Relaxed structures: amorphous Fe45Co28B15Ta12

A learned potential made each cell by melting and quenching, and DFT then relaxed it at 0 K.

A cell of the glass, with its volume free (B15Co27Fe44Ta12), relaxed in r2SCAN:
98
Lattice="10.3477 0 0 0 10.3477 0 0 0 10.3477" pbc="T T T"
B 3.271 4.124 0.075
Ta 10.304 8.879 0.072
Ta 5.836 10.29 0.342
Co 0.919 6.273 0.384
Co 0.543 1.148 0.508
Co 6.976 5.815 0.719
Ta 2.918 0.246 0.826
Fe 8.417 0.327 0.827
Fe 1.122 3.57 0.939
B 3.333 2.784 1.221
Co 7.456 8.426 1.154
Fe 6.983 2.593 1.308
Fe 2.437 7.961 1.345
Co 5.114 4.387 1.375
Co 9.027 6.593 1.6
Fe 9.111 4.216 1.727
Fe 4.855 7.417 1.747
Fe 3.004 5.565 1.918
B 0.377 7.639 1.902
Fe 4.707 1.469 2.168
Fe 9.558 1.938 2.369
Fe 0.744 10.02 2.601
Fe 2.009 1.816 2.689
Fe 0.605 5.517 2.747
Fe 5.821 9.399 2.682
Fe 9.043 8.792 2.775
Co 7.29 0.896 2.896
Co 7.179 4.75 2.904
B 0.497 3.384 2.991
Co 3.55 3.566 3.124
Fe 7.002 7.146 3.135
B 7.887 2.886 3.226
B 3.493 7.222 3.327
Fe 3.425 9.44 3.274
B 9.199 0.345 3.621
Fe 5.834 2.818 3.769
Fe 5.054 5.5 3.857
Ta 1.283 7.784 3.918
B 5.466 0.673 3.961
B 5.06 7.821 3.985
Fe 9.31 4.051 4.286
Co 2.67 5.533 4.27
Fe 3.61 1.468 4.531
Co 0.377 1.621 4.49
B 7.733 5.594 4.59
Fe 9.023 7.172 4.599
Co 1.697 3.474 4.667
Ta 7.299 9.516 4.799
Fe 8.356 1.792 5.041
Co 0.454 5.573 5.166
Co 4.819 9.544 5.248
Co 9.835 9.581 5.154
Fe 4.161 3.652 5.448
Ta 1.922 10.038 5.542
Fe 6.856 3.999 5.565
Ta 6.389 7.029 5.813
Ta 3.486 7.372 5.769
Fe 6.003 1.4 5.945
Co 0.521 7.505 6.337
B 4.095 0.602 6.446
Fe 2.266 4.983 6.589
Co 8.701 5.623 6.568
Fe 0.094 3.647 6.683
Co 10.331 1.239 6.769
Co 5.043 5.245 6.764
Fe 8.437 8.264 6.806
Ta 2.434 2.16 6.946
Co 8.176 0.271 7.002
B 0.392 5.683 7.347
Fe 8.298 2.84 7.473
Fe 3.291 9.381 7.461
B 7.061 4.718 7.579
Fe 0.014 9.33 7.639
Ta 5.913 9.444 7.58
Fe 5.75 3.026 7.657
B 3.49 5.834 7.927
Co 4.736 7.336 8.02
Co 3.705 3.828 8.33
Fe 7.259 6.646 8.338
Fe 9.711 7.166 8.527
Ta 1.934 7.483 8.507
Fe 4.262 0.927 8.6
Fe 1.661 0.182 8.807
Co 0.422 2.603 8.758
Fe 9.436 0.677 8.925
Fe 6.994 1.358 8.985
Fe 1.619 4.729 8.968
Co 5.433 5.229 9.087
Co 7.984 9.088 9.129
Ta 9.385 4.916 9.319
Fe 7.111 3.858 9.635
Co 2.486 2.312 9.69
Co 3.845 8.854 9.759
Fe 5.932 7.703 9.933
Fe 4.938 2.586 10.138
Fe 3.644 6.221 10.064
B 8.325 7.21 10.114
Fe 8.997 2.549 10.275

A cell of the glass, with its volume free (B15Co29Fe46Ta12), relaxed in r2SCAN:
102
Lattice="10.499 0 0 0 10.499 0 0 0 10.499" pbc="T T T"
B 1.247 5.362 0.09
Ta 5.65 6.805 0.123
Co 7.324 1.086 0.179
Fe 9.237 2.699 0.264
Fe 7.485 4.816 0.282
Co 5.608 3.141 0.544
Ta 3.14 1.866 0.639
Ta 3.558 4.798 0.708
Fe 1.736 9.415 0.701
B 5.401 1.195 0.979
Co 7.808 9.249 1.029
Fe 0.668 1.413 1.061
Co 9.851 5.842 1.095
Co 4.247 8.749 1.117
B 3.757 6.919 1.647
Fe 0.957 3.809 1.666
B 6.145 8.519 1.801
Fe 7.478 6.824 1.88
Fe 9.892 8.194 1.874
Fe 8.975 0.419 2.001
Fe 1.581 6.198 2.025
Fe 7.355 2.329 2.246
Fe 3.438 0.076 2.317
Fe 8.782 4.264 2.289
Fe 6.168 0.173 2.644
Ta 6.173 4.739 2.622
Fe 2.361 8.246 2.634
Co 4.623 2.398 2.694
Fe 0.704 10.153 2.664
Fe 10.091 2.249 3.181
Fe 2.866 4.022 3.237
Fe 2.032 1.685 3.402
Co 3.737 6.172 3.431
Co 7.433 8.781 3.432
B 9.38 9.456 3.524
Co 0.108 5.132 3.575
Ta 4.725 8.647 3.798
Ta 8.66 6.486 4.063
Fe 0.408 7.989 4.104
B 1.925 5.823 4.194
Fe 8.15 0.77 4.304
Co 6.094 6.695 4.365
Fe 6.111 2.331 4.543
Fe 8.53 3.409 4.521
Co 2.296 9.861 4.462
Fe 4.294 0.638 4.598
Fe 4.926 4.575 4.722
Fe 0.108 0.262 4.871
Ta 1.097 3.612 5.149
Fe 2.712 7.613 5.112
Co 3.656 2.788 5.192
Co 8.892 9.031 5.357
Fe 7.118 4.783 5.602
Co 0.897 6.224 5.905
Ta 6.405 9.81 5.864
Co 1.982 1.325 6.037
Co 9.705 2.041 6.038
Co 3.278 5.457 6.054
B 9.555 7.402 6.236
Fe 7.364 7.26 6.255
Fe 9.347 5.287 6.385
B 5.57 5.859 6.416
Co 4.831 7.655 6.445
Fe 0.779 8.784 6.356
B 8.714 0.227 6.485
Fe 7.313 1.876 6.47
Ta 3.329 9.696 6.767
Co 4.679 1.299 6.944
Co 2.692 3.492 7.247
Ta 5.514 3.654 7.221
Co 8.448 3.571 7.448
Co 2.537 7.268 7.535
Fe 0.385 0.349 7.596
Fe 0.403 2.982 7.775
B 8.64 6.854 7.787
Fe 9.028 9.082 7.798
Fe 0.153 7.066 8.001
Fe 6.918 0.345 8.176
B 5.081 10.059 8.207
Fe 6.996 5.65 8.282
Fe 4.384 5.834 8.34
Co 6.659 8.324 8.294
Co 2.483 1.407 8.405
Fe 8.906 1.375 8.523
Co 1.924 5.29 8.609
Fe 1.55 9.039 8.738
Co 4.315 8.234 8.815
Co 7.143 3.028 9.207
Fe 3.921 3.334 9.168
Ta 9.725 5.003 9.185
Co 5.116 1.353 9.387
B 0.283 1.602 9.435
B 5.616 4.585 9.581
B 7.98 9.791 9.553
Co 3.473 10.156 9.73
B 1.488 0.415 9.829
Fe 1.39 3.32 9.885
Ta 8.481 7.47 10.012
Fe 9.964 10.107 10.213
Fe 2.825 7.166 10.255
Fe 0.529 7.392 10.268
Fe 5.896 9.665 10.253

A cell of the glass, with its volume free (B15Co27Fe44Ta12), relaxed in r2SCAN:
98
Lattice="10.3466 0 0 0 10.3466 0 0 0 10.3466" pbc="T T T"
Co 7.625 2.936 0.085
Ta 3.092 3.553 0.062
Fe 9.56 0.358 0.165
Ta 2.828 7.523 0.241
Fe 4.734 10.054 0.219
Co 1.352 1.812 0.433
Fe 0.841 5.733 0.412
Fe 1.586 9.817 0.69
Co 4.5 5.53 0.773
Fe 5.494 7.697 0.772
Co 6.985 5.373 1.034
Ta 9.838 3.217 1.102
B 5.941 1.255 1.152
Co 6.952 9.657 1.167
Co 5.686 3.349 1.289
Co 9.189 5.508 1.439
Fe 8.275 7.663 1.353
Fe 3.799 1.504 1.503
B 10.089 9.22 1.534
Fe 7.841 1.393 1.994
Co 2.374 5.506 2.087
B 1.96 0.787 2.237
Co 0.329 7.433 2.265
Fe 3.399 9.337 2.252
Fe 10.178 0.853 2.393
Fe 1.693 2.907 2.558
Co 3.937 7.097 2.732
Fe 3.835 3.768 2.757
Fe 5.565 5.45 3.005
Co 5.629 10.32 3.01
Fe 6.153 7.994 3.064
Ta 7.731 3.836 3.173
Co 5.589 2.257 3.343
Co 8.092 6.383 3.322
Ta 8.566 9.21 3.36
Ta 0.348 5.108 3.461
Fe 1.136 9.433 3.474
Fe 3.323 1.085 3.8
B 1.218 1.238 3.816
Co 9.815 2.758 3.821
Fe 2.043 7.242 4.117
Fe 7.612 1.1 4.356
Fe 3.092 5.127 4.687
Co 9.9 7.365 4.677
Fe 3.7 9.107 4.711
Fe 4.773 6.941 5.036
Fe 1.805 2.812 5.071
B 1.906 0.332 5.211
B 6.461 2.66 5.169
Fe 4.288 3.086 5.22
Fe 6.2 4.786 5.246
Fe 6.281 9.234 5.211
Fe 8.885 5.218 5.316
Fe 7.363 7.121 5.367
Fe 5.215 0.919 5.497
Ta 9.994 0.999 5.551
B 10.345 3.702 5.592
Co 8.664 9.208 5.818
B 3.193 1.356 5.88
Fe 8.307 3.041 6.026
Fe 0.965 5.812 6.018
Ta 1.019 8.645 6.205
B 4.823 8.577 6.622
Fe 7.564 0.884 6.762
Fe 3.079 7.149 6.8
Fe 4.265 4.837 6.891
Co 3.284 9.897 6.883
Fe 1.495 0.984 7.234
Co 6.045 2.701 7.209
Co 1.974 3.94 7.171
Co 7.369 4.994 7.272
Fe 5.714 6.732 7.315
Co 9.84 4.467 7.415
Ta 8.993 6.976 7.485
Fe 6.959 8.847 7.571
Fe 3.726 2.28 7.652
Fe 5.277 0.203 7.89
Ta 9.65 9.828 8.043
B 7.826 3.112 8.204
Fe 1.038 6.619 8.405
Fe 9.768 2.145 8.539
Co 4.387 8.451 8.645
Co 1.867 9.023 8.637
B 1.743 2.288 8.759
Co 3.133 5.541 8.85
Ta 5.737 4.399 9.125
B 0.952 0.612 9.22
Co 3.048 0.651 9.276
Co 0.825 4.008 9.304
Ta 7.287 0.783 9.361
Fe 8.704 4.744 9.412
B 4.786 6.604 9.352
Fe 6.946 6.707 9.384
B 6.193 8.99 9.517
Fe 5.094 2.034 9.703
Fe 8.217 8.61 9.668
B 9.119 6.64 9.966
Co 0.13 8.108 10.144

A cell of the glass, with its volume free (B15Co29Fe46Ta12), relaxed in r2SCAN:
102
Lattice="10.4844 0 0 0 10.4844 0 0 0 10.4844" pbc="T T T"
Co 1.937 2.677 0.205
B 7.205 7.316 0.435
Co 7.914 9.318 0.541
Fe 2.033 5.224 0.587
Fe 3.656 9.603 0.575
B 4.181 5.604 0.682
Fe 1.543 8.219 0.693
Ta 6.026 0.652 0.756
Fe 8.984 0.971 1.086
Fe 8.11 5.289 1.099
Ta 4.956 3.519 1.441
Fe 0.038 6.325 1.495
Ta 1.145 0.519 1.59
Co 7.361 2.921 1.621
Co 3.676 1.409 1.721
Ta 10.204 3.41 1.667
Co 5.925 6.26 1.78
Fe 3.792 7.442 1.809
Co 10.073 8.974 1.845
Fe 6.166 8.769 2.004
Fe 8.389 7.402 2.243
B 1.865 6.701 2.436
Fe 2.101 3.044 2.509
Co 3.266 5.187 2.541
B 6.772 4.553 2.618
B 8.134 1.755 2.939
Co 2.107 8.786 2.87
Fe 8.289 10.019 3.005
Co 6.109 1.222 3.104
B 9.323 5.648 3.058
Ta 4.205 10.083 3.244
Co 10.029 1.437 3.411
Co 0.837 5.024 3.442
Fe 8.725 3.775 3.663
B 7.17 8.048 3.674
Co 4.13 2.493 3.798
Fe 0.269 7.33 3.762
Co 5.159 7.62 3.809
Co 2.066 1.051 3.893
Fe 5.032 5.151 3.931
Co 0.323 9.741 3.927
Fe 7.343 5.96 4.11
Fe 6.434 3.237 4.234
Co 2.84 6.874 4.403
Co 6.499 9.753 4.44
Fe 2.652 4.124 4.62
Fe 7.883 1.515 5.027
Fe 8.736 8.036 5.08
Fe 2.499 9.499 5.117
Ta 0.31 2.939 5.162
Co 9.527 5.664 5.273
B 6.587 7.861 5.349
Co 9.256 10.272 5.436
Fe 5.094 1.011 5.561
B 6.441 4.881 5.651
Fe 4.724 8.982 5.827
Co 2.862 1.974 5.854
Fe 4.694 3.763 5.944
B 3.369 5.487 5.918
Fe 1.205 5.735 5.942
Fe 5.177 6.452 5.941
Fe 0.577 8.305 5.965
Fe 8.131 3.833 6.125
Co 0.85 0.475 6.185
Fe 7.429 6.546 6.831
Ta 7.203 9.684 6.819
Ta 2.901 7.569 7.016
Fe 6.636 1.907 7.111
Co 2.439 4.015 7.113
Fe 9.411 1.604 7.215
Ta 3.155 0.036 7.442
Co 9.623 9.448 7.64
Ta 10.225 4.022 7.726
Fe 6.242 4.438 7.706
Co 4.363 2.415 7.775
Ta 9.881 6.901 7.765
Fe 4.185 5.515 7.895
Fe 1.576 2.053 7.981
Fe 5.353 7.8 7.965
B 7.952 3.13 8.141
B 0.592 0.211 8.235
Co 1.699 5.817 8.498
Fe 1.322 8.522 8.724
Fe 5.447 10.45 8.659
Co 7.587 8.1 8.864
Fe 8.054 5.331 8.982
B 3.682 8.899 9.009
Ta 8.031 0.692 9.12
B 1.697 3.929 9.127
Fe 6.153 2.731 9.513
Co 3.773 4.171 9.638
Co 2.007 0.154 9.758
Fe 0.003 1.784 9.777
Fe 5.831 5.913 9.83
Fe 3.32 7.017 9.789
Fe 3.899 1.625 9.87
B 0.795 6.773 9.909
Fe 10.318 4.934 10.029
Fe 10.138 9.767 10.032
Fe 8.482 3.167 10.146
Co 5.515 8.413 10.248
Fe 9.309 7.431 10.332
